Relaxed point defects in In8Te12S3 (C2/c)

Each is one defect in a periodic cell, named by the atoms that it adds and removes. Nearby atoms may have rearranged, and its site needn't be the most stable one. Unless it was free, the lattice is the bulk crystal's, which may come from another functional.

Te in place of one S atom (In32S11Te49, charge +3, atomic moments summing to 0.6 μB), loosely relaxed in r2SCAN+rVV10:
92
Lattice="-14.4234 0 -0.028 0 14.45 0 -6.9242 7.225 -14.2768" pbc="T T T"
Te -14.128 12.932 -14.123
S -17.807 14.527 -14.143
Te -6.873 20.204 -14.083
S -10.575 7.327 -14.027
Te -14.146 9.509 -13.928
Te -6.919 16.761 -13.939
In -16.077 20.423 -13.181
In -8.849 13.171 -13.029
Te -17.873 18.196 -12.977
In -18.879 8.717 -12.941
In -19.209 12.773 -12.924
In -11.707 15.875 -12.832
Te -10.666 10.955 -12.658
In -12.074 20.114 -12.709
In -8.688 8.991 -12.274
In -15.728 16.545 -12.206
Te -17.384 10.877 -12.106
Te -10.291 18.114 -12.027
Te -8.237 14.883 -10.923
Te -19.12 6.877 -10.827
Te -19.515 14.709 -10.819
Te -8.803 6.797 -10.656
Te -15.973 7.29 -10.686
Te -12.905 7.466 -10.722
Te -12.468 14.194 -10.706
S -14.268 17.986 -10.7
Te -16.508 14.331 -10.645
Te -6.802 10.765 -10.474
Te -11.054 10.773 -9.523
In -9.798 13.304 -9.267
In -12.875 16.477 -9.173
In -15.806 4.915 -9.131
In -5.057 8.825 -8.828
Te -18.218 18.098 -8.789
Te -10.614 18.113 -8.654
In -9.423 8.585 -8.646
Te -17.677 10.996 -8.48
In -12.293 5.981 -8.427
In -5.059 13.215 -8.397
In -16.768 15.822 -8.235
Te -7.463 11.86 -7.976
Te -14.214 9.567 -7.474
Te -7.035 16.626 -7.487
S -17.735 7.256 -7.423
Te -7.067 5.618 -7.279
Te -14.291 12.83 -7.287
S -10.698 14.517 -7.296
S -10.772 7.304 -6.964
Te -7.135 8.497 -6.906
Te -14.378 5.184 -6.798
Te -14.326 15.844 -6.842
S -3.741 14.415 -6.681
In -16.324 8.636 -5.903
In -9.131 15.864 -5.862
In -4.624 5.848 -5.825
In -11.904 12.927 -5.759
Te -10.888 3.627 -5.659
In -12.28 8.896 -5.597
Te -3.616 10.898 -5.499
In -5.263 16.185 -5.415
Te -3.204 3.568 -4.902
In -8.58 5.117 -4.91
Te -10.345 10.778 -4.94
In -15.727 12.398 -4.852
S -7.129 3.576 -3.589
Te -12.991 7.007 -3.622
Te -16 7.098 -3.558
Te -9.016 7.479 -3.581
Te -4.931 7.473 -3.578
S -14.287 10.846 -3.572
Te -12.132 14.687 -3.618
Te -5.801 14.213 -3.498
Te -8.796 14.301 -3.541
Te -1.811 14.748 -3.494
Te -11.116 3.674 -2.189
In -5.789 5.202 -2.247
In -12.949 12.431 -2.222
Te -3.878 10.893 -2.117
Te -3.45 3.612 -1.842
Te -10.634 10.811 -1.676
In -9.178 1.849 -1.527
In -9.58 5.845 -1.426
In -12.433 8.59 -1.378
In -2.021 8.974 -1.428
In -5.176 1.396 -1.287
In -2.351 13.08 -1.344
Te -14.338 4.96 -0.387
Te -7.039 12.212 -0.344
S -10.684 14.559 -0.314
Te -14.36 1.519 -0.176
S -3.512 7.244 -0.192
Te -7.165 8.692 -0.144

S in place of one In atom (In31S13Te48, charge +1), loosely relaxed in r2SCAN+rVV10:
92
Lattice="-14.4234 0 -0.028 0 14.45 0 -6.9242 7.225 -14.2768" pbc="T T T"
S -17.68 7.59 -14.222
Te -14.183 12.983 -14.105
Te -6.987 20.199 -14.106
S -10.672 7.152 -14.005
Te -14.237 9.444 -13.981
S -17.957 14.41 -13.989
Te -7.048 16.66 -13.904
In -8.91 13.076 -13.034
In -16.145 20.374 -12.986
S -18.67 8.754 -12.893
In -11.739 15.856 -12.926
Te -17.916 18.13 -12.832
In -12.184 19.947 -12.755
Te -10.626 10.816 -12.733
In -19.411 12.53 -12.723
In -8.287 9.203 -12.195
Te -17.249 10.862 -12.057
In -15.67 16.503 -12.098
Te -10.291 18.065 -12.085
Te -18.991 7.228 -10.891
S -6.848 10.818 -10.891
Te -8.959 6.971 -10.691
Te -15.629 7.407 -10.651
Te -12.695 7.407 -10.724
Te -16.361 14.18 -10.73
Te -12.131 14.21 -10.725
Te -8.462 14.607 -10.703
Te -5.505 14.568 -10.748
S -14.318 18.05 -10.663
In -12.849 16.502 -9.353
In -5.57 9.392 -9.348
Te -10.928 10.835 -9.348
Te -18.218 18.051 -9.334
In -16.164 5.336 -8.752
Te -10.557 18.08 -8.656
Te -17.708 10.885 -8.593
In -9.118 12.778 -8.625
In -9.455 8.638 -8.542
In -16.715 15.847 -8.509
In -12.252 5.907 -8.378
In -5.103 13.101 -8.387
S -17.741 7.097 -7.513
Te -14.207 9.471 -7.521
Te -6.985 16.664 -7.474
S -10.597 14.442 -7.367
Te -7.045 5.683 -7.333
Te -14.27 12.944 -7.307
Te -7.022 8.665 -7.028
Te -14.313 15.905 -6.973
S -10.773 7.266 -6.897
S -3.579 14.404 -6.889
Te -14.31 4.969 -6.775
Te -7.149 12.15 -6.8
In -16.299 8.484 -5.996
In -9.067 15.758 -5.905
In -4.614 5.709 -5.844
Te -10.815 3.569 -5.657
In -11.897 13.031 -5.73
In -12.292 8.959 -5.604
Te -3.622 10.739 -5.625
In -5.026 16.077 -5.613
Te -3.161 3.535 -4.958
In -8.627 5.268 -5
Te -10.383 10.837 -4.965
In -15.781 12.349 -4.95
Te -4.989 7.404 -3.658
S -7.107 3.714 -3.622
Te -15.872 7.018 -3.613
Te -12.918 7.038 -3.607
S -14.354 10.807 -3.613
Te -5.729 14.251 -3.565
Te -9.206 7.526 -3.539
Te -8.72 14.345 -3.478
Te -2.027 14.616 -3.505
Te -12.194 14.682 -3.504
Te -3.958 10.757 -2.211
In -13.031 12.361 -2.217
In -8.68 2.385 -2.088
Te -11.113 3.629 -2.119
In -5.657 5.214 -2.11
In -2.041 8.898 -1.526
Te -10.72 10.794 -1.522
Te -3.458 3.531 -1.449
In -9.698 5.89 -1.349
In -2.47 12.932 -1.334
In -5.188 1.285 -1.219
In -12.489 8.521 -1.24
Te -14.545 1.355 -0.363
Te -14.37 4.936 -0.417
Te -7.217 12.221 -0.36
S -3.51 7.194 -0.235
Te -7.229 8.718 -0.168

S in place of one In atom (In31S13Te48, charge +3), relaxed in r2SCAN+rVV10:
92
Lattice="-14.4234 0 -0.028 0 14.45 0 -6.9242 7.225 -14.2768" pbc="T T T"
S -17.766 7.447 -14.199
Te -6.95 19.554 -14.196
S -10.578 7.167 -14.084
Te -14.288 13.014 -14.053
Te -14.245 9.326 -13.977
S -18.174 14.358 -13.959
Te -7.085 16.779 -14.02
In -9.019 13.055 -12.952
S -18.692 8.627 -12.853
In -11.748 15.827 -12.907
In -16.078 20.352 -12.938
In -12.105 19.959 -12.793
Te -10.767 10.876 -12.733
Te -17.872 18.124 -12.748
In -8.445 9.208 -12.308
Te -17.274 10.662 -12.17
In -19.681 12.056 -12.209
In -15.63 16.481 -12.055
Te -10.274 18.028 -12.103
Te -8.984 6.99 -10.77
Te -19.033 7.158 -10.842
S -6.939 10.705 -10.784
Te -12.382 14.178 -10.775
Te -8.292 14.63 -10.751
Te -12.672 7.393 -10.74
Te -16.476 14.184 -10.68
Te -5.217 14.489 -10.729
S -14.317 18.053 -10.663
Te -15.579 7.422 -10.63
Te -10.919 10.884 -9.374
In -12.826 16.515 -9.386
Te -18.212 18.086 -9.372
In -5.482 9.324 -9.229
In -16.25 5.453 -8.654
In -9.078 12.828 -8.719
Te -10.543 18.089 -8.678
In -9.471 8.652 -8.591
Te -17.708 10.933 -8.505
In -12.263 5.901 -8.367
In -16.713 15.913 -8.434
In -5.063 13.187 -8.211
Te -14.248 9.464 -7.577
S -10.581 14.504 -7.481
Te -6.953 16.705 -7.477
S -17.79 7.175 -7.403
Te -14.252 12.993 -7.363
Te -7.055 5.695 -7.316
Te -7.09 8.679 -7.018
Te -14.281 15.957 -6.982
S -10.788 7.313 -6.947
Te -14.324 4.954 -6.77
Te -7.195 12.207 -6.796
S -3.529 14.494 -6.761
In -9.058 15.762 -5.964
In -16.259 8.511 -5.916
In -11.829 13.043 -5.881
Te -10.854 3.551 -5.709
In -4.681 5.836 -5.696
In -12.308 9.108 -5.677
Te -3.575 10.795 -5.518
In -5.08 16.144 -5.51
Te -10.308 10.887 -5.053
In -8.663 5.207 -5.024
In -15.666 12.379 -4.976
Te -3.208 3.625 -4.92
Te -15.668 6.972 -3.652
Te -12.525 7.117 -3.655
S -14.223 10.742 -3.735
S -7.179 3.685 -3.614
Te -5.458 7.506 -3.606
Te -5.824 14.245 -3.567
Te -12.065 14.668 -3.555
Te -9.393 7.458 -3.543
Te -8.901 14.351 -3.497
Te -16.039 14.67 -3.465
In -12.871 12.285 -2.361
Te -3.95 10.79 -2.271
Te -11.138 3.614 -2.145
In -5.816 5.241 -2.09
In -8.721 2.36 -2.049
In -2.113 8.819 -1.733
Te -3.577 3.64 -1.481
Te -10.576 10.849 -1.461
In -2.427 12.95 -1.439
In -5.174 1.284 -1.283
In -12.315 8.64 -1.292
In -9.813 5.872 -1.223
Te -0.317 2.155 -0.567
Te -7.176 12.194 -0.354
Te -14.265 4.886 -0.301
S -3.462 7.217 -0.246
Te -7.258 8.734 -0.162

S in place of one In atom (In31S13Te48, charge -1), loosely relaxed in r2SCAN+rVV10:
92
Lattice="-14.4234 0 -0.028 0 14.45 0 -6.9242 7.225 -14.2768" pbc="T T T"
Te -14.108 12.942 -14.152
S -17.825 14.416 -14.075
Te -6.951 20.226 -14.113
S -10.692 7.189 -14.024
Te -14.277 9.446 -13.942
Te -6.962 16.598 -13.914
In -16.159 20.306 -13.154
In -8.896 13.073 -13.041
In -11.68 15.895 -12.981
Te -17.875 18.025 -12.825
In -12.123 19.926 -12.758
S -18.855 9.365 -12.65
Te -10.642 10.823 -12.727
In -19.319 12.846 -12.702
In -8.247 9.263 -12.142
In -15.578 16.501 -12.114
Te -10.213 18.067 -12.076
Te -17.314 11.11 -11.816
Te -19.046 7.522 -11.099
Te -15.679 7.438 -10.814
Te -12.749 7.399 -10.762
Te -12.003 14.234 -10.753
Te -8.977 6.992 -10.705
Te -16.211 14.247 -10.655
Te -8.626 14.623 -10.687
Te -5.651 14.725 -10.679
S -14.197 18.045 -10.732
S -7.14 10.917 -10.587
In -12.827 16.493 -9.357
Te -18.199 18.134 -9.418
In -5.653 9.43 -9.272
Te -11.009 10.819 -9.338
In -16.263 5.542 -8.771
In -9.017 12.613 -8.712
Te -17.767 10.986 -8.595
Te -10.55 18.081 -8.643
In -9.489 8.629 -8.542
In -16.752 15.937 -8.495
In -12.284 5.892 -8.433
In -5.113 13.234 -8.353
S -17.79 7.224 -7.503
Te -14.235 9.491 -7.519
Te -7.036 16.715 -7.494
S -10.531 14.367 -7.423
Te -7.062 5.722 -7.336
Te -14.303 12.956 -7.321
Te -7.096 8.682 -6.953
Te -14.314 15.913 -6.996
Te -14.369 4.997 -6.854
S -10.806 7.227 -6.929
S -3.642 14.561 -6.857
Te -7.134 12.225 -6.749
In -16.33 8.578 -5.964
In -4.626 5.76 -5.863
In -9.093 15.735 -5.907
In -11.87 12.984 -5.825
Te -10.806 3.563 -5.662
In -12.308 8.91 -5.625
Te -3.626 10.814 -5.595
In -5.163 16.275 -5.517
Te -3.117 3.594 -5.05
Te -10.388 10.779 -5.031
In -8.505 5.113 -4.937
In -15.75 12.361 -4.911
S -7.022 3.59 -3.653
Te -15.929 7.037 -3.625
Te -12.958 6.979 -3.641
Te -9.164 7.416 -3.566
Te -4.915 7.402 -3.623
S -14.319 10.831 -3.585
Te -8.639 14.276 -3.557
Te -5.679 14.256 -3.592
Te -12.258 14.657 -3.647
Te -2.076 14.643 -3.531
Te -11.097 3.566 -2.164
In -5.663 5.117 -2.226
In -12.918 12.39 -2.194
Te -3.929 10.779 -2.074
In -1.977 8.931 -1.518
Te -10.698 10.711 -1.533
In -9.445 1.505 -1.352
Te -3.457 3.496 -1.431
In -9.595 5.742 -1.385
In -12.434 8.479 -1.312
In -2.432 12.988 -1.32
In -5.275 1.294 -1.23
Te -7.108 12.109 -0.368
S -10.799 14.174 -0.351
Te -14.467 1.383 -0.276
Te -14.292 4.888 -0.3
S -3.458 7.199 -0.258
Te -7.171 8.695 -0.203

S in place of one In atom (In31S13Te48, charge -3), relaxed in r2SCAN+rVV10:
92
Lattice="-14.4234 0 -0.028 0 14.45 0 -6.9242 7.225 -14.2768" pbc="T T T"
Te -14.158 12.97 -14.166
Te -6.93 20.4 -14.082
Te -14.361 9.378 -13.992
S -17.95 14.085 -14.008
S -10.733 7.298 -13.949
Te -6.969 16.581 -13.857
In -16.324 20.329 -13.21
In -8.972 13.181 -13.074
S -18.278 10.136 -12.887
In -11.687 15.932 -12.929
In -19.584 12.212 -12.762
Te -17.979 18 -12.783
Te -10.656 10.871 -12.734
In -12.192 20.094 -12.613
In -8.253 9.307 -12.259
In -15.621 16.6 -12.042
Te -10.288 18.156 -12.031
Te -16.506 11.036 -11.546
Te -19.267 6.928 -10.872
Te -16.398 7.321 -10.794
S -6.907 10.921 -10.839
Te -12.339 14.25 -10.784
Te -19.592 14.429 -10.836
Te -8.241 14.607 -10.759
Te -8.599 7.019 -10.743
Te -12.945 7.479 -10.673
Te -16.422 14.346 -10.62
S -14.314 18.122 -10.58
In -5.477 9.284 -9.599
Te -10.892 10.867 -9.388
In -12.859 16.515 -9.31
Te -18.298 18.095 -9.255
Te -17.574 10.843 -8.85
In -16.184 5.363 -8.774
In -9.053 12.828 -8.735
Te -10.551 18.087 -8.67
In -9.414 8.635 -8.642
In -12.257 5.93 -8.506
In -16.747 15.984 -8.363
In -4.937 13.044 -8.344
S -17.675 7.167 -7.451
Te -14.189 9.524 -7.47
Te -7.045 16.557 -7.523
Te -7.001 5.823 -7.378
S -10.576 14.406 -7.387
Te -14.343 12.877 -7.252
Te -6.973 8.824 -7.129
S -10.71 7.242 -6.992
Te -7.104 12.108 -6.882
Te -14.3 15.879 -6.926
Te -14.278 5.045 -6.808
S -3.617 14.482 -6.813
In -16.33 8.616 -5.953
In -4.606 5.796 -5.867
In -11.89 12.964 -5.797
In -9.092 15.737 -5.849
Te -10.768 3.588 -5.684
In -12.215 8.836 -5.653
Te -3.682 10.744 -5.586
In -5.174 16.263 -5.541
Te -3.142 3.589 -5.031
In -8.467 5.178 -5.025
Te -10.399 10.786 -4.966
In -15.903 12.293 -4.869
S -7.019 3.629 -3.711
Te -12.47 14.615 -3.665
Te -12.982 7 -3.626
Te -15.961 7.098 -3.581
Te -9.135 7.421 -3.554
Te -4.901 7.44 -3.617
Te -8.538 14.196 -3.586
Te -5.525 14.24 -3.578
Te -2.215 14.611 -3.492
S -14.481 10.812 -3.428
Te -11.072 3.531 -2.38
In -5.716 5.168 -2.242
In -12.967 12.37 -2.122
Te -4.015 10.86 -1.808
In -1.862 9.184 -1.627
In -9.499 1.449 -1.461
Te -10.777 10.629 -1.463
Te -3.513 3.545 -1.444
In -9.635 5.69 -1.429
In -5.299 1.337 -1.232
In -12.449 8.31 -1.168
In -2.461 13.048 -1.169
Te -14.513 4.953 -0.532
Te -14.391 1.591 -0.357
S -3.467 7.339 -0.27
Te -7.163 12.15 -0.258
S -10.958 14.284 -0.349
Te -7.241 8.743 -0.133

S in place of one In atom (In31S13Te48, charge -5), loosely relaxed in r2SCAN+rVV10:
92
Lattice="-14.4234 0 -0.028 0 14.45 0 -6.9242 7.225 -14.2768" pbc="T T T"
Te -14.176 12.969 -14.142
Te -6.871 20.338 -14.149
S -10.724 7.195 -13.965
Te -14.331 9.313 -13.967
S -17.926 14.151 -14.017
Te -6.967 16.606 -13.896
In -16.415 20.272 -13.106
In -8.943 13.111 -12.994
In -11.734 15.894 -12.862
S -18.094 10.273 -12.816
In -19.505 12.283 -12.761
Te -10.624 10.811 -12.623
In -12.217 20.012 -12.59
Te -18.136 17.974 -12.545
In -8.169 9.261 -12.251
In -15.666 16.629 -12.045
Te -10.266 18.103 -12.034
Te -16.317 11.009 -11.397
Te -19.307 7.006 -10.825
S -6.894 10.934 -10.847
Te -19.509 14.449 -10.842
Te -8.223 14.636 -10.768
Te -8.569 6.984 -10.745
Te -12.944 7.42 -10.669
Te -12.436 14.213 -10.749
S -14.181 18.104 -10.71
Te -16.445 7.131 -10.614
Te -16.466 14.493 -10.474
Te -4.874 18.008 -9.868
In -5.41 9.387 -9.571
Te -10.837 10.874 -9.466
In -12.871 16.512 -9.283
In -16.368 4.927 -8.668
In -9.394 8.618 -8.661
Te -17.519 10.889 -8.748
In -9.016 12.865 -8.747
Te -10.53 18.088 -8.713
In -12.293 5.899 -8.474
In -16.989 16.589 -8.487
In -4.842 13.153 -8.296
Te -14.234 9.355 -7.54
Te -7.069 16.534 -7.492
Te -7.012 5.84 -7.369
S -17.674 7.039 -7.398
S -10.544 14.452 -7.44
Te -14.408 13.159 -7.308
Te -6.961 8.843 -7.134
S -10.711 7.25 -7.022
Te -7.041 12.15 -6.913
S -3.536 14.731 -6.912
Te -14.27 16.157 -6.878
Te -14.207 4.949 -6.701
In -16.322 8.53 -5.939
In -11.962 13.016 -5.915
In -4.678 5.848 -5.762
In -9.114 15.732 -5.812
Te -10.757 3.589 -5.724
In -12.234 8.913 -5.723
Te -3.616 10.732 -5.552
In -5.173 16.239 -5.538
Te -10.331 10.856 -5.4
Te -3.174 3.618 -5.12
In -8.484 5.174 -5.021
In -15.792 12.314 -4.937
S -7.053 3.628 -3.684
Te -12.357 14.615 -3.69
Te -15.744 7.051 -3.585
Te -12.774 7.054 -3.623
Te -9.31 7.405 -3.567
S -14.344 10.846 -3.562
Te -8.554 14.169 -3.566
Te -5.539 14.221 -3.574
Te -5.095 7.466 -3.548
Te -2.213 14.579 -3.508
Te -11.051 3.504 -2.353
In -5.727 5.136 -2.202
In -12.818 12.324 -2.194
Te -3.974 10.783 -1.802
In -1.975 8.922 -1.517
Te -10.654 10.653 -1.549
In -9.479 1.419 -1.425
Te -3.525 3.529 -1.411
In -9.644 5.671 -1.39
In -5.258 1.303 -1.214
In -12.35 8.477 -1.173
In -2.416 12.984 -1.212
Te -14.485 4.948 -0.485
Te -14.373 1.525 -0.373
S -10.962 14.309 -0.276
S -3.519 7.229 -0.188
Te -7.232 12.117 -0.211
Te -7.264 8.759 -0.124

S in place of one In atom (In31S13Te48, charge +2, atomic moments summing to 0.6 μB), loosely relaxed in r2SCAN+rVV10:
92
Lattice="-14.4234 0 -0.028 0 14.45 0 -6.9242 7.225 -14.2768" pbc="T T T"
S -17.762 7.546 -14.186
Te -6.962 20.151 -14.154
Te -14.19 12.979 -14.106
S -10.677 7.141 -14.012
Te -14.245 9.407 -13.971
S -17.979 14.37 -13.973
Te -7.04 16.715 -13.904
In -8.928 13.081 -13.025
In -16.124 20.369 -12.979
In -11.747 15.84 -12.907
S -18.716 8.715 -12.835
Te -17.907 18.127 -12.79
Te -10.648 10.822 -12.738
In -19.469 12.481 -12.72
In -12.192 19.912 -12.746
In -8.322 9.2 -12.276
Te -17.331 10.759 -12.083
In -15.658 16.484 -12.083
Te -10.281 18.052 -12.09
S -6.845 10.792 -10.964
Te -19.009 7.231 -10.846
Te -8.936 6.984 -10.72
Te -12.692 7.391 -10.726
Te -16.431 14.186 -10.703
Te -12.203 14.192 -10.729
Te -5.445 14.544 -10.737
Te -8.399 14.605 -10.716
S -14.314 18.044 -10.659
Te -15.587 7.415 -10.65
Te -10.914 10.832 -9.382
In -12.84 16.498 -9.353
In -5.582 9.425 -9.332
Te -18.215 18.07 -9.346
In -16.169 5.372 -8.751
In -9.101 12.776 -8.671
Te -10.544 18.075 -8.67
In -9.452 8.637 -8.555
Te -17.723 10.904 -8.531
In -16.733 15.866 -8.467
In -12.251 5.894 -8.372
In -5.085 13.139 -8.324
S -17.73 7.131 -7.492
Te -14.203 9.49 -7.518
Te -6.975 16.687 -7.498
S -10.588 14.446 -7.416
Te -7.035 5.72 -7.327
Te -14.271 12.973 -7.305
Te -7.04 8.707 -7.016
Te -14.309 15.934 -6.968
S -10.756 7.254 -6.914
Te -14.316 4.982 -6.774
Te -7.169 12.162 -6.802
S -3.576 14.442 -6.816
In -16.284 8.515 -5.974
In -9.064 15.76 -5.952
In -4.605 5.734 -5.837
In -11.858 13.001 -5.799
Te -10.817 3.565 -5.683
In -12.273 8.946 -5.622
Te -3.599 10.789 -5.55
In -5.076 16.119 -5.57
Te -3.166 3.548 -4.96
In -8.629 5.261 -5.008
Te -10.36 10.816 -4.997
In -15.709 12.381 -4.913
S -7.105 3.703 -3.631
Te -15.859 7.024 -3.608
Te -12.901 7.044 -3.603
Te -4.989 7.418 -3.643
S -14.322 10.804 -3.6
Te -5.842 14.249 -3.572
Te -9.216 7.518 -3.546
Te -8.816 14.362 -3.475
Te -12.031 14.64 -3.512
Te -1.873 14.696 -3.414
Te -3.961 10.749 -2.233
In -12.945 12.321 -2.232
In -8.685 2.415 -2.066
Te -11.13 3.63 -2.131
In -5.669 5.219 -2.12
Te -3.475 3.522 -1.452
In -2.033 8.893 -1.52
Te -10.678 10.762 -1.477
In -9.711 5.891 -1.352
In -2.493 12.905 -1.323
In -5.202 1.261 -1.237
In -12.476 8.517 -1.225
Te -14.629 1.34 -0.55
Te -14.404 4.959 -0.448
Te -7.212 12.212 -0.365
S -3.513 7.2 -0.236
Te -7.234 8.714 -0.165

S in place of one In atom (In31S13Te48, charge -2, atomic moments summing to 0.6 μB), relaxed in r2SCAN+rVV10:
92
Lattice="-14.4234 0 -0.028 0 14.45 0 -6.9242 7.225 -14.2768" pbc="T T T"
Te -14.171 12.944 -14.162
Te -6.915 20.403 -14.081
S -10.737 7.279 -13.953
Te -14.374 9.388 -14
S -17.949 14.069 -14.005
Te -6.959 16.57 -13.846
In -16.32 20.329 -13.216
In -8.971 13.182 -13.085
S -18.163 10.188 -12.931
In -11.714 15.877 -12.919
Te -17.975 18.002 -12.781
Te -10.646 10.869 -12.731
In -19.591 12.207 -12.734
In -12.226 20.092 -12.618
In -8.235 9.312 -12.26
In -15.616 16.6 -12.051
Te -10.303 18.143 -12.141
Te -16.539 11.037 -11.409
Te -19.239 6.969 -10.894
S -6.861 10.92 -10.851
Te -8.583 7.02 -10.754
Te -16.366 7.332 -10.803
Te -12.362 14.224 -10.769
Te -19.607 14.448 -10.843
Te -8.258 14.608 -10.763
Te -12.939 7.484 -10.676
Te -16.436 14.359 -10.619
S -14.305 18.122 -10.597
In -5.513 9.258 -9.54
Te -10.894 10.858 -9.399
In -12.872 16.51 -9.315
Te -18.301 18.11 -9.279
In -16.204 5.384 -8.772
In -9.431 8.616 -8.653
Te -17.691 10.866 -8.704
In -9.075 12.832 -8.735
Te -10.565 18.082 -8.689
In -12.276 5.915 -8.513
In -16.763 15.999 -8.36
In -5.022 13.126 -8.327
S -17.697 7.193 -7.45
Te -14.203 9.522 -7.472
Te -7.046 16.572 -7.529
Te -7.005 5.808 -7.384
S -10.59 14.419 -7.394
Te -14.347 12.895 -7.262
Te -7.005 8.796 -7.102
S -10.726 7.227 -7.002
Te -7.141 12.11 -6.867
Te -14.313 15.893 -6.93
Te -14.297 5.036 -6.812
S -3.636 14.505 -6.806
In -4.612 5.806 -5.861
In -16.302 8.571 -5.936
In -9.085 15.727 -5.86
In -11.886 12.966 -5.803
In -12.214 8.837 -5.67
Te -10.769 3.575 -5.649
Te -3.641 10.742 -5.455
In -5.186 16.3 -5.531
Te -3.133 3.604 -5.047
In -8.459 5.177 -5.027
Te -10.399 10.784 -4.98
In -15.82 12.334 -4.851
S -7.027 3.617 -3.709
Te -12.496 14.614 -3.677
Te -12.948 6.993 -3.626
Te -15.919 7.068 -3.574
Te -9.174 7.412 -3.56
Te -4.937 7.43 -3.605
Te -8.521 14.178 -3.606
Te -5.508 14.255 -3.58
Te -2.21 14.643 -3.505
S -14.457 10.807 -3.414
Te -11.079 3.504 -2.39
In -5.714 5.148 -2.235
In -12.932 12.376 -2.109
Te -3.955 10.862 -1.937
In -1.812 9.155 -1.637
In -9.467 1.418 -1.499
Te -10.762 10.623 -1.457
Te -3.508 3.541 -1.439
In -9.64 5.681 -1.434
In -5.298 1.338 -1.22
In -12.434 8.309 -1.161
In -2.43 13.084 -1.186
Te -14.498 4.94 -0.525
Te -14.388 1.599 -0.364
S -10.948 14.291 -0.358
S -3.464 7.342 -0.284
Te -7.166 12.149 -0.282
Te -7.248 8.721 -0.141

S in place of one Te atom (In32S13Te47, charge +2), relaxed in r2SCAN+rVV10:
92
Lattice="-14.4234 0 -0.028 0 14.45 0 -6.9242 7.225 -14.2768" pbc="T T T"
Te -14.152 12.895 -14.171
S -17.865 14.313 -14.14
Te -14.251 9.562 -13.978
Te -6.893 20.298 -14.001
S -10.734 7.325 -13.891
Te -6.892 16.549 -13.854
In -16.248 20.34 -13.071
In -8.905 13.164 -13.007
In -11.798 15.639 -12.956
In -18.947 8.711 -12.876
Te -17.966 18.099 -12.88
Te -10.629 10.907 -12.736
In -19.379 12.723 -12.714
In -12.376 20.081 -12.71
Te -10.417 18.087 -12.365
In -15.676 16.548 -12.179
In -8.368 9.34 -12.001
Te -17.421 10.891 -11.954
S -14.273 18.09 -10.828
Te -19.225 6.998 -10.726
Te -8.913 6.996 -10.676
Te -15.849 7.402 -10.716
Te -12.878 7.51 -10.703
S -6.897 10.874 -10.705
Te -12.218 14.113 -10.721
Te -16.43 14.298 -10.732
Te -8.394 14.628 -10.654
Te -5.421 14.662 -10.684
In -12.903 16.493 -9.491
Te -10.531 18.071 -9.353
In -5.589 9.283 -9.319
Te -10.887 10.847 -9.274
Te -18.21 18.108 -9.278
Te -17.664 10.882 -8.809
In -16.226 5.456 -8.673
In -12.184 5.819 -8.557
In -9.068 12.802 -8.569
In -9.428 8.619 -8.484
In -16.716 15.926 -8.482
In -5.045 13.112 -8.344
S -17.718 7.216 -7.457
Te -14.129 9.495 -7.54
Te -7.082 16.709 -7.464
Te -14.295 12.97 -7.36
Te -6.995 5.78 -7.334
S -10.59 14.488 -7.313
S -10.728 7.103 -6.954
Te -14.265 15.961 -7.047
Te -14.213 4.941 -6.874
Te -7.014 8.746 -6.935
S -3.593 14.493 -6.869
Te -7.082 12.151 -6.746
In -16.282 8.678 -6.047
S -3.323 10.768 -6.025
In -4.576 5.766 -5.851
In -9.06 15.747 -5.785
In -12.228 8.751 -5.67
In -11.939 13.048 -5.745
In -5.11 16.272 -5.593
Te -10.704 3.615 -5.125
In -15.924 12.277 -5.127
Te -3.086 3.596 -4.986
In -8.309 5.232 -4.911
Te -10.498 10.801 -4.944
S -6.948 3.638 -3.588
Te -13.079 6.993 -3.637
Te -16.156 7.172 -3.63
Te -4.865 7.496 -3.627
Te -8.951 7.554 -3.599
Te -8.48 14.153 -3.591
Te -5.349 14.259 -3.58
Te -2.247 14.534 -3.577
Te -12.714 14.661 -3.623
S -14.671 10.799 -3.488
Te -11.046 3.534 -2.366
In -5.585 5.202 -2.192
In -13.137 12.345 -2.198
In -9.15 1.519 -1.604
In -1.749 9.223 -1.644
Te -10.791 10.808 -1.607
In -9.557 5.86 -1.528
Te -3.391 3.567 -1.443
In -12.423 8.461 -1.349
Te -3.929 10.886 -1.315
In -5.216 1.383 -1.234
In -2.389 13.185 -1.127
Te -14.341 4.912 -0.363
Te -7.254 12.324 -0.426
S -3.365 7.284 -0.276
S -10.784 14.538 -0.272
Te -14.396 1.635 -0.168
Te -7.234 8.649 -0.218
